Relaxed structures from a DFT study of these cases:
- tricarbonyl(trimethylenemethane)ruthenium adsorbed on a full inhibitor layer of butanal (bound by butanal → C4H7O* + ½ H2; 5.9 per nm²) on bare Mo(110)
- the reaction Ru(tmm)(CO)3 → C7H5O3Ru* + H* (by C-H scission; Ru(tmm)(CO)3 = tricarbonyl(trimethylenemethane)ruthenium) at a full inhibitor layer of butanal (bound by butanal → C4H7O* + ½ H2; 5.9 per nm²) on bare Mo(110)
- the reaction [C4H7O]* + Ru(tmm)(CO)3 → [C4H7O]Ru(tmm)(CO)2* + CO (Ru(tmm)(CO)3 = tricarbonyl(trimethylenemethane)ruthenium) at a full inhibitor layer of butanal (bound by butanal → C4H7O* + ½ H2; 5.9 per nm²) on bare Mo(110)
- tricarbonyl(trimethylenemethane)ruthenium adsorbed on a full inhibitor layer of butanal (bound by butanal → C4H7O* + ½ H2; 5.9 per nm²), less one molecule per cell, on bare Mo(110)
- the reaction Ru(tmm)(CO)3 → Ru(tmm)(CO)2* + CO* (Ru(tmm)(CO)3 = tricarbonyl(trimethylenemethane)ruthenium) at a full inhibitor layer of butanal (bound by butanal → C4H7O* + ½ H2; 5.9 per nm²), less one molecule per cell, on bare Mo(110)
- the reaction Ru(tmm)(CO)3 → C7H5O3Ru* + H* (by C-H scission; Ru(tmm)(CO)3 = tricarbonyl(trimethylenemethane)ruthenium) at a full inhibitor layer of butanal (bound by butanal → C4H7O* + ½ H2; 5.9 per nm²), less one molecule per cell, on bare Mo(110)
- the reaction [C4H7O]* + Ru(tmm)(CO)3 → [C4H7O]Ru(tmm)(CO)2* + CO (Ru(tmm)(CO)3 = tricarbonyl(trimethylenemethane)ruthenium) at a full inhibitor layer of butanal (bound by butanal → C4H7O* + ½ H2; 5.9 per nm²), less one molecule per cell, on bare Mo(110)

They can include metastable forms and reference structures, such as a clean host or a free molecule. Learned potentials proposed many of the starting structures, and made any amorphous part.

A slab (C43H69Mo88O12Ru), relaxed in r2SCAN+rVV10 with the first 44 atoms held:
213
Lattice="12.9631 0 0 -6.1003 11.8623 0 0 0 30" pbc="T T F"
Mo 6.482 0 6
Mo 9.15 0.539 6
Mo 11.819 1.078 6
Mo 1.525 1.618 6
Mo 4.194 2.157 6
Mo 6.863 2.696 6
Mo 9.532 3.235 6
Mo -0.762 3.774 6
Mo 1.906 4.314 6
Mo 4.575 4.853 6
Mo 7.244 5.392 6
Mo -3.05 5.931 6
Mo -0.381 6.47 6
Mo 2.288 7.01 6
Mo 4.957 7.549 6
Mo 7.625 8.088 6
Mo -2.669 8.627 6
Mo 0 9.166 6
Mo 2.669 9.706 6
Mo 5.338 10.245 6
Mo -4.957 10.784 6
Mo -2.288 11.323 6
Mo 0 0 8.223
Mo 2.669 0.539 8.223
Mo 5.338 1.078 8.223
Mo 8.007 1.618 8.223
Mo 10.676 2.157 8.223
Mo 0.381 2.696 8.223
Mo 3.05 3.235 8.223
Mo 5.719 3.774 8.223
Mo 8.388 4.314 8.223
Mo -1.906 4.853 8.223
Mo 0.763 5.392 8.223
Mo 3.431 5.931 8.223
Mo 6.1 6.47 8.223
Mo 8.769 7.01 8.223
Mo -1.525 7.549 8.223
Mo 1.144 8.088 8.223
Mo 3.813 8.627 8.223
Mo 6.482 9.166 8.223
Mo -3.813 9.706 8.223
Mo -1.144 10.245 8.223
Mo 1.525 10.784 8.223
Mo 4.194 11.323 8.223
Mo 1.515 1.59 10.418
Mo 4.179 2.162 10.431
Mo 9.545 3.235 10.384
Mo 2.288 7.026 10.429
Mo 7.63 8.092 10.445
Mo 0.002 9.187 10.41
Mo 5.319 10.241 10.439
Mo -4.962 10.767 10.403
Mo 9.128 0.522 10.493
Mo 11.815 1.068 10.453
Mo 6.86 2.686 10.508
Mo -0.755 3.772 10.47
Mo 1.898 4.299 10.451
Mo 4.598 4.853 10.494
Mo 7.25 5.399 10.491
Mo 9.912 5.918 10.471
Mo -0.377 6.462 10.5
Mo 4.965 7.548 10.484
Mo -2.663 8.612 10.475
Mo 2.674 9.722 10.465
Mo -2.295 11.326 10.452
Mo 0.372 11.861 10.47
Mo 2.663 0.524 12.544
Mo 10.636 2.188 12.532
Mo -0.05 0.095 12.571
Mo 7.959 1.746 12.613
Mo 2.966 3.134 12.555
Mo 8.46 4.271 12.649
Mo 3.412 5.887 12.577
Mo -1.448 7.615 12.589
Mo 1.162 8.016 12.638
Mo 3.814 8.576 12.649
Mo 6.51 9.141 12.6
Mo -3.815 9.7 12.632
Mo -1.169 10.182 12.627
Mo 5.255 1.051 12.731
Mo 0.395 2.69 12.709
Mo 5.57 3.8 12.711
Mo -1.966 4.761 12.704
Mo 0.815 5.412 12.678
Mo 6.296 6.545 12.72
Mo 8.755 7.015 12.709
Mo 1.537 10.709 12.675
Mo 4.237 11.363 12.758
O 7.077 0.468 14.018
O 3.849 4.296 14.063
O -2.407 6.451 14.111
O -0.203 4.32 14.233
O 3.811 7.172 14.225
O 10.502 0.96 14.299
O 6.217 5.123 14.28
O -3.998 8.536 14.328
O 2.993 10.596 14.312
C 11.697 0.296 14.526
C 2.59 7.782 14.515
H -0.464 10.456 14.531
C -0.085 1.179 14.551
C 7.535 4.803 14.605
C 1.405 6.938 14.616
C 7.768 9.156 14.6
C -1.085 11.419 14.646
H 6.803 2.869 14.736
C 7.782 3.366 14.687
C 6.59 8.322 14.748
C 5.911 0.673 14.751
H -0.491 2.171 14.793
H 1.716 5.885 14.758
H 6.9 7.281 14.92
H -4.502 11.839 15.084
H 2.692 8.564 15.262
H -5.099 10.006 15.275
H 5.536 11.392 15.297
C 3.857 4.291 15.435
H 7.948 5.468 15.363
C -2.725 6.299 15.429
H 4.652 9.088 15.401
C 1.05 0.83 15.494
H 1.754 1.668 15.466
C 0.211 4.162 15.533
H 0.094 8.377 15.516
H -2.842 10.503 15.481
H 6.028 1.294 15.637
H 3.943 2.244 15.555
H 1.286 4.005 15.629
C 2.977 10.89 15.629
H 8.793 1.759 15.678
H 9.714 3.223 15.653
H 9.874 5.303 15.652
H -0.411 6.72 15.703
C 0.46 7.365 15.722
C 8.696 2.842 15.782
C 5.598 8.761 15.823
C -2.105 11.263 15.756
H 3.451 0.337 15.872
H 3.827 5.285 15.863
H 3.919 11.25 16.02
C 3.899 3.161 16.135
H -2.25 8.211 16.113
H 0.997 10.376 16.052
H 5.01 6.756 16.332
H 6.01 9.635 16.346
C -2.609 7.222 16.379
H -1.658 4.273 16.451
C 1.942 10.722 16.455
C -0.594 4.14 16.594
C 5.335 7.661 16.842
C 0.653 0.541 16.938
H 6.891 11.513 17.025
C 1.103 7.31 17.105
H -0.988 9.926 17.079
C -1.484 10.901 17.106
C 8.159 3.169 17.175
H 1.926 8.021 17.2
H 7.145 2.776 17.298
H 1.503 6.312 17.299
H 0.093 1.38 17.351
H 8.104 4.245 17.352
H 6.239 7.416 17.406
H -0.742 11.641 17.408
H 1.536 0.377 17.564
C 3.914 3.053 17.624
H 4.557 7.955 17.552
C -2.932 6.957 17.811
H 8.166 8.062 17.834
H 3.052 2.451 17.945
H 4.79 2.459 17.922
H 9.58 5.964 17.913
H 0.376 7.538 17.891
H -2.254 10.865 17.88
C 2.009 10.998 17.926
H 9.941 0.309 18.029
H 8.785 2.728 17.956
H 0.846 3.498 18.041
C -0.123 4.009 18.01
H 4.791 4.98 18.076
H 3.029 4.966 18.151
H 1.359 11.851 18.17
H -3.404 9.01 18.33
H 4.08 10.439 18.252
C 3.925 4.381 18.367
H 0.052 5.009 18.428
H -2.005 6.936 18.402
C -3.861 8.021 18.394
H 11.578 2.304 18.528
H 1.571 10.147 18.463
C 3.405 11.271 18.47
C -1.143 3.302 18.9
H 10.889 3.872 18.933
O 6.594 10.022 19.313
H 3.969 4.224 19.446
H 8.873 7.823 19.443
O 7.073 5.451 19.622
H 3.378 11.412 19.553
H -0.774 3.203 19.922
O 2.821 7.389 19.875
C 6.215 9.145 19.941
C 6.505 6.305 20.129
C 3.883 7.508 20.284
Ru 5.618 7.716 21.066
C 7.163 7.966 22.671
H 7.641 8.937 22.672
H 7.818 7.112 22.784
C 4.975 8.977 22.807
H 5.405 9.971 22.811
C 5.207 6.579 22.955
H 3.917 8.915 23.027
H 5.819 5.694 23.075
C 5.812 7.863 23.131
H 4.154 6.465 23.178

A slab (C43H69Mo88O12Ru), relaxed in r2SCAN+rVV10 with the first 44 atoms held:
213
Lattice="12.9631 0 0 -6.1003 11.8623 0 0 0 30" pbc="T T F"
Mo 6.482 0 6
Mo 9.15 0.539 6
Mo 11.819 1.078 6
Mo 1.525 1.618 6
Mo 4.194 2.157 6
Mo 6.863 2.696 6
Mo 9.532 3.235 6
Mo -0.762 3.774 6
Mo 1.906 4.314 6
Mo 4.575 4.853 6
Mo 7.244 5.392 6
Mo -3.05 5.931 6
Mo -0.381 6.47 6
Mo 2.288 7.01 6
Mo 4.957 7.549 6
Mo 7.625 8.088 6
Mo -2.669 8.627 6
Mo 0 9.166 6
Mo 2.669 9.706 6
Mo 5.338 10.245 6
Mo -4.957 10.784 6
Mo -2.288 11.323 6
Mo 0 0 8.223
Mo 2.669 0.539 8.223
Mo 5.338 1.078 8.223
Mo 8.007 1.618 8.223
Mo 10.676 2.157 8.223
Mo 0.381 2.696 8.223
Mo 3.05 3.235 8.223
Mo 5.719 3.774 8.223
Mo 8.388 4.314 8.223
Mo -1.906 4.853 8.223
Mo 0.763 5.392 8.223
Mo 3.431 5.931 8.223
Mo 6.1 6.47 8.223
Mo 8.769 7.01 8.223
Mo -1.525 7.549 8.223
Mo 1.144 8.088 8.223
Mo 3.813 8.627 8.223
Mo 6.482 9.166 8.223
Mo -3.813 9.706 8.223
Mo -1.144 10.245 8.223
Mo 1.525 10.784 8.223
Mo 4.194 11.323 8.223
Mo 6.479 0.017 10.446
Mo 11.824 1.073 10.433
Mo 1.545 1.628 10.428
Mo 4.177 2.179 10.423
Mo 9.548 3.209 10.377
Mo 7.245 5.383 10.426
Mo -0.054 9.176 10.393
Mo 2.669 9.73 10.44
Mo -4.944 10.75 10.41
Mo 9.157 0.552 10.471
Mo 6.838 2.695 10.491
Mo -0.751 3.782 10.451
Mo 1.913 4.335 10.497
Mo 4.579 4.855 10.492
Mo -3.044 5.947 10.469
Mo -0.366 6.476 10.501
Mo 2.294 7.04 10.474
Mo 4.948 7.548 10.5
Mo 7.61 8.066 10.511
Mo -2.68 8.604 10.481
Mo 5.316 10.197 10.485
Mo -2.283 11.34 10.458
Mo 12.935 0.023 12.477
Mo 10.702 2.098 12.55
Mo 8.555 4.267 12.542
Mo 1.486 10.781 12.468
Mo 2.613 0.517 12.553
Mo 5.67 3.805 12.606
Mo -1.831 4.743 12.592
Mo 0.775 5.409 12.623
Mo 1.029 8.225 12.626
Mo -3.808 9.767 12.584
Mo -1.208 10.29 12.611
Mo 7.955 1.643 12.692
Mo 0.413 2.702 12.653
Mo 3.035 3.234 12.699
Mo 6.176 6.424 12.663
Mo 8.859 6.83 12.704
Mo 3.71 8.724 12.721
Mo 6.559 9.079 12.709
Mo 5.279 1.062 12.763
Mo 3.478 5.938 12.781
Mo -1.543 7.597 12.772
Mo 4.28 11.387 12.759
O 7.917 0.128 14.205
O -0.317 4.294 14.177
O 6.339 4.98 14.212
C 4.531 7.379 14.166
O 4.797 2.63 14.255
O 1.795 6.513 14.29
O 5.841 7.792 14.26
O 7.991 9.391 14.276
O 3.742 10.116 14.315
O 10.807 0.903 14.356
O -2.976 7.24 14.432
H -0.171 10.482 14.397
C 6.656 0.57 14.54
C 0.258 1.074 14.466
C 7.678 4.824 14.518
C -0.586 11.522 14.541
C 12.015 0.275 14.563
H 7.323 2.763 14.624
C 8.165 3.455 14.612
H 0.01 2.128 14.688
C 3.047 4.527 14.67
C -0.099 7.824 14.737
C 1.346 7.795 14.662
O 2.391 3.512 14.824
H -0.465 6.79 14.771
H 2.333 1.228 14.914
H -4.415 11.457 15.062
H 8.05 5.551 15.235
C 1.467 0.641 15.262
H 5.872 11.325 15.288
H 6.672 1.273 15.368
H 9.743 2.258 15.441
H 1.955 8.302 15.403
C -0.141 4.411 15.541
C 5.098 2.873 15.583
H -1.911 5.877 15.562
Ru 3.647 6.156 15.584
C -2.78 6.532 15.58
C -4.766 9.339 15.609
H 4.004 0.603 15.728
C 9.154 3.133 15.707
H 6.074 3.304 15.742
C 3.872 10.08 15.66
H -2.184 10.74 15.702
H 9.853 3.963 15.812
H 0.508 5.235 15.799
H -1.672 8.818 15.825
C -1.486 11.573 15.769
C -0.606 8.622 15.915
H -3.712 9.324 15.871
H -0.096 9.577 15.917
H 4.32 9.156 15.999
H 9.13 0.077 16.125
H -1.266 2.759 16.192
H 6.21 9.297 16.206
C 5.232 5.79 16.362
H 3.297 2.343 16.53
C -0.64 3.599 16.474
C 7.239 9.322 16.537
C 3.501 11.044 16.51
C 4.314 2.688 16.645
C 9.441 6.599 16.69
H 8.548 7.212 16.702
C 1.318 0.834 16.766
H 7.76 2.011 16.938
O 6.235 5.672 16.928
H 1.158 1.885 17.002
C 8.439 2.864 17.03
H 0.464 0.259 17.133
H 1.496 5.905 17.11
H 0.17 10.95 17.077
C -0.733 11.558 17.104
H 2.826 8.203 17.17
H 2.207 0.495 17.298
H 7.854 3.726 17.35
C 2.485 5.493 17.315
H -0.629 6.909 17.259
C -0.307 7.95 17.254
H 5.677 0.702 17.381
C 3.629 7.485 17.353
H 0.759 7.97 17.483
H 2.422 4.434 17.559
H 4.541 8.008 17.648
H 10.117 4.847 17.712
H 9.149 2.614 17.82
C -0.325 3.766 17.942
H -1.364 11.171 17.908
C 4.749 3.023 18.041
C 9.818 5.869 17.954
C 7.474 9.284 18.014
C 3.775 10.973 17.978
H 0.733 3.552 18.111
H -0.83 8.466 18.064
H -3.381 8.727 18.077
H -3.674 10.462 18.148
H 5.816 2.821 18.171
H 4.636 4.099 18.209
H -0.445 4.81 18.242
C 3.234 6.366 18.232
H 4.356 10.077 18.21
H 4.404 11.83 18.256
H -2.252 6.334 18.385
H 7.096 8.327 18.401
H 11.894 1.821 18.536
C -4.051 9.492 18.474
H 6.834 10.043 18.483
H 8.013 0.028 18.624
H 1.893 10.124 18.646
H 7.803 5.433 18.678
C 2.512 11.003 18.839
C -1.14 2.863 18.857
H 10.768 3.138 18.871
H 4.032 1.219 19.047
H 2.874 2.549 19.021
C 8.742 5.852 19.034
C 3.936 2.303 19.113
H 8.535 6.863 19.392
C 3.694 6.102 19.462
H -3.989 9.456 19.563
H -0.771 2.922 19.881
H 9.078 5.265 19.891
H 2.763 11.013 19.901
H 3.422 5.19 19.982
H 4.366 6.787 19.968
H 4.258 2.611 20.109

A slab (C36H63Mo88O9), relaxed in r2SCAN+rVV10 with the first 44 atoms held:
196
Lattice="12.9631 0 0 -6.1003 11.8623 0 0 0 27.5" pbc="T T F"
Mo 6.482 0 6
Mo 9.15 0.539 6
Mo 11.819 1.078 6
Mo 1.525 1.618 6
Mo 4.194 2.157 6
Mo 6.863 2.696 6
Mo 9.532 3.235 6
Mo -0.762 3.774 6
Mo 1.906 4.314 6
Mo 4.575 4.853 6
Mo 7.244 5.392 6
Mo -3.05 5.931 6
Mo -0.381 6.47 6
Mo 2.288 7.01 6
Mo 4.957 7.549 6
Mo 7.625 8.088 6
Mo -2.669 8.627 6
Mo 0 9.166 6
Mo 2.669 9.706 6
Mo 5.338 10.245 6
Mo -4.957 10.784 6
Mo -2.288 11.323 6
Mo 0 0 8.223
Mo 2.669 0.539 8.223
Mo 5.338 1.078 8.223
Mo 8.007 1.618 8.223
Mo 10.676 2.157 8.223
Mo 0.381 2.696 8.223
Mo 3.05 3.235 8.223
Mo 5.719 3.774 8.223
Mo 8.388 4.314 8.223
Mo -1.906 4.853 8.223
Mo 0.763 5.392 8.223
Mo 3.431 5.931 8.223
Mo 6.1 6.47 8.223
Mo 8.769 7.01 8.223
Mo -1.525 7.549 8.223
Mo 1.144 8.088 8.223
Mo 3.813 8.627 8.223
Mo 6.482 9.166 8.223
Mo -3.813 9.706 8.223
Mo -1.144 10.245 8.223
Mo 1.525 10.784 8.223
Mo 4.194 11.323 8.223
Mo 1.511 1.592 10.426
Mo 4.169 2.182 10.398
Mo 9.538 3.227 10.395
Mo 2.289 7.013 10.44
Mo 7.64 8.092 10.449
Mo 0.001 9.201 10.433
Mo 5.324 10.241 10.438
Mo -4.958 10.765 10.413
Mo -2.313 11.336 10.423
Mo 9.124 0.516 10.51
Mo 11.812 1.058 10.475
Mo 6.883 2.697 10.48
Mo -0.747 3.767 10.473
Mo 1.891 4.3 10.469
Mo 4.603 4.857 10.478
Mo 7.257 5.404 10.482
Mo 9.92 5.903 10.485
Mo -0.371 6.465 10.49
Mo 4.963 7.554 10.472
Mo -2.646 8.619 10.499
Mo 2.677 9.723 10.46
Mo 0.356 11.861 10.463
Mo 2.664 0.527 12.533
Mo 10.651 2.214 12.539
Mo 12.906 0.06 12.592
Mo 5.293 1.084 12.558
Mo 7.922 1.718 12.641
Mo 2.984 3.141 12.551
Mo 5.578 3.763 12.621
Mo -1.993 4.8 12.619
Mo 3.434 5.856 12.613
Mo -1.41 7.576 12.599
Mo 1.179 8.011 12.604
Mo 3.862 8.562 12.616
Mo 6.533 9.122 12.605
Mo -3.74 9.723 12.644
Mo 8.404 4.222 12.702
Mo 0.823 5.379 12.73
Mo 6.298 6.554 12.7
Mo 8.815 7.04 12.718
Mo -1.156 10.222 12.738
Mo 1.596 10.718 12.719
Mo 0.395 2.677 12.754
Mo 4.221 11.352 12.797
O 6.843 0.415 14.005
O 3.974 4.202 14.105
O 6.533 4.956 14.079
O -2.44 6.395 14.092
O 3.768 7.223 14.219
O 10.526 0.997 14.29
O -3.932 8.542 14.322
O 0.071 4.195 14.384
O 2.924 10.66 14.43
C -0.553 11.844 14.449
C 2.544 7.832 14.498
C 11.673 0.27 14.564
C -0.044 1.068 14.59
C 1.392 6.954 14.619
C 7.796 9.115 14.56
C 7.742 4.648 14.705
H 1.793 5.925 14.708
C 6.665 8.206 14.704
H -0.378 2.09 14.825
C 7.989 3.236 14.845
H 7.049 7.178 14.848
H 7.063 2.656 14.95
C -0.633 10.455 14.893
H 5.062 0.745 15.078
H -4.371 11.771 15.082
H 2.645 8.649 15.206
H 0.342 10.068 15.201
H -5.117 9.95 15.255
C 4.168 3.945 15.436
H 8.089 5.389 15.422
C -2.399 6.082 15.43
H 5.408 11.411 15.363
C 1.076 0.663 15.548
C 0.678 4.048 15.592
H 1.755 4.221 15.596
H -1.826 5.178 15.615
H -0.132 8.143 15.586
H 8.152 0.197 15.679
H 1.71 1.546 15.68
H 4.036 2.893 15.691
H 9.928 3.494 15.713
H -2.596 10.759 15.71
C 2.708 11.195 15.658
H 9.34 1.867 15.82
C 0.464 7.252 15.781
H 4.797 8.077 15.786
H 5.547 9.648 15.788
C 9.027 2.903 15.899
H -0.244 6.434 15.858
C 5.757 8.58 15.859
H -1.978 9.15 15.95
H 4.636 5.895 15.995
C -1.686 10.201 15.959
C 4.521 4.868 16.331
H -3.494 7.667 16.269
C -2.93 6.76 16.447
H -0.996 3.46 16.729
C 0.07 3.681 16.724
H 3.848 9.841 16.793
C 3.211 10.717 16.801
H 6.979 11.05 16.847
C 0.606 0.16 16.913
C 1.202 7.377 17.113
H 1.867 8.243 17.135
C 6.397 8.261 17.206
H -0.118 0.854 17.347
C 8.499 3.175 17.306
H 1.807 6.485 17.295
H 6.559 7.184 17.308
H 7.37 8.748 17.314
H 8.247 4.228 17.439
C -1.189 10.588 17.352
H -0.912 11.646 17.397
H 7.593 2.592 17.5
H 1.448 0.059 17.603
H -0.3 10.007 17.612
H 1.866 3.84 17.832
C 4.843 4.553 17.756
H 5.93 4.638 17.89
H -2.34 5.31 17.897
C -2.645 6.36 17.863
H 0.497 7.484 17.942
H 8.316 0.292 18.016
C 0.831 3.528 18.004
H 4.596 3.507 17.972
H 5.766 8.585 18.04
H 9.238 2.905 18.066
H -1.95 10.404 18.116
C 2.967 11.366 18.126
H -1.775 6.932 18.216
H 0.879 2.471 18.29
H 9.988 0.005 18.459
H 8.269 6.065 18.546
H 4.365 6.528 18.518
H 3.082 5.35 18.768
C 4.165 5.482 18.762
C 9.168 6.613 18.833
H 0.194 5.379 18.949
H 8.91 7.674 18.86
H 1.582 9.913 18.962
C 0.225 4.311 19.168
C 2.539 10.376 19.208
H 3.274 9.574 19.314
H -0.798 3.981 19.365
H 4.532 5.296 19.774
H 9.439 6.308 19.845
H 0.805 4.163 20.081
H 2.439 10.868 20.178

A slab (C43H69Mo88O12Ru), relaxed in r2SCAN+rVV10 with the first 44 atoms held:
213
Lattice="12.9631 0 0 -6.1003 11.8623 0 0 0 30" pbc="T T F"
Mo 6.482 0 6
Mo 9.15 0.539 6
Mo 11.819 1.078 6
Mo 1.525 1.618 6
Mo 4.194 2.157 6
Mo 6.863 2.696 6
Mo 9.532 3.235 6
Mo -0.762 3.774 6
Mo 1.906 4.314 6
Mo 4.575 4.853 6
Mo 7.244 5.392 6
Mo -3.05 5.931 6
Mo -0.381 6.47 6
Mo 2.288 7.01 6
Mo 4.957 7.549 6
Mo 7.625 8.088 6
Mo -2.669 8.627 6
Mo 0 9.166 6
Mo 2.669 9.706 6
Mo 5.338 10.245 6
Mo -4.957 10.784 6
Mo -2.288 11.323 6
Mo 0 0 8.223
Mo 2.669 0.539 8.223
Mo 5.338 1.078 8.223
Mo 8.007 1.618 8.223
Mo 10.676 2.157 8.223
Mo 0.381 2.696 8.223
Mo 3.05 3.235 8.223
Mo 5.719 3.774 8.223
Mo 8.388 4.314 8.223
Mo -1.906 4.853 8.223
Mo 0.763 5.392 8.223
Mo 3.431 5.931 8.223
Mo 6.1 6.47 8.223
Mo 8.769 7.01 8.223
Mo -1.525 7.549 8.223
Mo 1.144 8.088 8.223
Mo 3.813 8.627 8.223
Mo 6.482 9.166 8.223
Mo -3.813 9.706 8.223
Mo -1.144 10.245 8.223
Mo 1.525 10.784 8.223
Mo 4.194 11.323 8.223
Mo 1.487 1.611 10.438
Mo 4.169 2.167 10.422
Mo 9.548 3.236 10.387
Mo -0.739 3.79 10.442
Mo 2.286 7.002 10.424
Mo -0.004 9.19 10.434
Mo 2.656 9.708 10.445
Mo 5.33 10.237 10.421
Mo -2.326 11.335 10.441
Mo 6.46 0 10.472
Mo 9.108 0.508 10.494
Mo 11.814 1.051 10.466
Mo 6.885 2.695 10.478
Mo 1.889 4.28 10.458
Mo 4.607 4.838 10.48
Mo 7.258 5.406 10.468
Mo -3.039 5.92 10.473
Mo -0.371 6.466 10.482
Mo 4.966 7.546 10.462
Mo 7.652 8.115 10.467
Mo -2.663 8.628 10.507
Mo -4.941 10.798 10.482
Mo 10.662 2.272 12.446
Mo 5.371 1.055 12.603
Mo 3.024 3.137 12.585
Mo -1.973 4.832 12.603
Mo 3.412 5.788 12.555
Mo -1.432 7.584 12.578
Mo 1.198 7.943 12.632
Mo 3.863 8.559 12.595
Mo 6.502 9.166 12.616
Mo 12.77 0.115 12.71
Mo 2.716 0.524 12.678
Mo 7.979 1.762 12.668
Mo 5.625 3.734 12.663
Mo 8.408 4.267 12.666
Mo 0.821 5.356 12.708
Mo 6.296 6.584 12.7
Mo 8.772 7.077 12.73
Mo -1.123 10.204 12.651
Mo 1.55 10.627 12.715
Mo 4.191 11.233 12.693
Mo 0.312 2.702 12.766
Mo -3.812 9.757 12.789
H 1.997 2.067 13.748
O 6.935 0.452 13.992
O 10 1.044 13.979
O 4.083 4.272 14.109
O 6.591 4.967 14.078
O -2.435 6.433 14.086
O 3.94 7.084 14.11
C 11.179 0.37 14.423
O 0.041 4.212 14.373
C 2.723 7.705 14.413
O -4.124 8.424 14.402
O 2.908 10.56 14.422
C -0.371 11.702 14.455
H 1.838 5.81 14.62
C 1.538 6.877 14.635
C 7.631 9.059 14.634
C -0.182 10.261 14.629
C -3.36 11.487 14.614
C -0.629 1.249 14.673
C 7.835 4.743 14.678
C 6.46 8.229 14.739
H -3.603 10.408 14.709
H -1.015 2.273 14.784
C 8.165 3.352 14.848
H 6.763 7.176 14.888
H 0.857 10.021 14.879
H 7.298 2.702 15.022
H 2.866 8.511 15.124
H 5.214 0.427 15.213
H 4.854 11.557 15.245
H 7.714 9.886 15.333
C 4.074 4.587 15.443
H 8.158 5.524 15.363
C -2.239 6.217 15.429
H -1.04 8.46 15.425
H -2.118 9.795 15.442
H 10.193 3.66 15.457
H 1.741 3.855 15.496
H 8.608 0.345 15.619
C 0.664 4.004 15.567
H -1.543 5.406 15.599
C -1.083 9.531 15.599
H 4.9 9.497 15.56
C 2.715 11.142 15.634
H 3.295 5.292 15.703
H 4.073 1.855 15.756
H 9.606 2.061 15.786
C 9.316 3.107 15.805
C 2.845 0.057 15.925
C 5.491 8.627 15.851
H -5.738 11.65 15.859
C 0.02 0.815 15.975
C 0.933 7.231 15.984
H 4.789 7.806 15.986
H 0.819 8.308 15.985
H 5.717 3.473 16.15
H -0.055 6.798 16.122
H 0.907 1.41 16.159
H -3.429 7.73 16.256
C 3.379 1.342 16.421
C 4.902 4.15 16.386
C -2.764 6.898 16.447
C 0.047 3.915 16.746
H 2.633 2.062 16.756
H -1.034 3.996 16.798
C 2.739 10.507 16.813
H 2.942 9.441 16.868
H 2.84 7.244 17.043
C -0.717 9.839 17.033
H 11.208 0.184 17.085
H -3.579 10.05 17.076
H -0.674 10.953 17.141
C -3.613 11.142 17.149
C 12.043 0.879 17.182
C 8.975 3.495 17.239
C 1.818 6.878 17.176
C 6.184 8.899 17.189
H 6.675 9.873 17.214
H 11.621 1.876 17.312
H 8.764 4.561 17.328
H 1.863 5.804 17.334
H 0.295 9.543 17.31
H 6.949 8.145 17.396
H 8.098 2.948 17.586
H -4.566 11.442 17.583
H -1.419 9.39 17.729
C 4.715 4.568 17.812
H 6.221 6.12 17.777
H 9.798 3.255 17.92
H 1.833 3.822 17.911
H 3.847 5.227 17.878
C -2.376 6.63 17.871
H 8.667 0.436 17.953
C 0.764 3.611 18.022
H -2.102 5.582 18.003
H 5.462 8.875 18.009
H 12.571 0.617 18.104
H -1.466 7.199 18.113
H 1.424 7.33 18.092
C 2.493 11.217 18.109
Ru 4.096 0.259 18.208
H 0.698 2.538 18.223
H 4.477 3.689 18.422
C 5.933 5.273 18.403
H 1.464 11.033 18.448
H 6.784 4.598 18.47
C 5.66 1.302 18.693
H 8.58 6.449 18.688
H -3.719 8.08 18.765
C -3.469 7.019 18.861
H 4.476 10.979 18.977
O 6.523 1.947 19.085
H 0.237 5.429 19.1
C 0.197 4.347 19.232
C 3.435 10.775 19.227
C 3.005 1.285 19.266
H -0.849 4.071 19.392
H 5.72 5.648 19.407
H 3.34 9.701 19.408
C -1.841 10.82 19.645
H -3.15 6.846 19.89
O 2.387 1.902 20.014
H 0.75 4.088 20.135
H 3.201 11.292 20.159
O -1.88 10.101 20.535
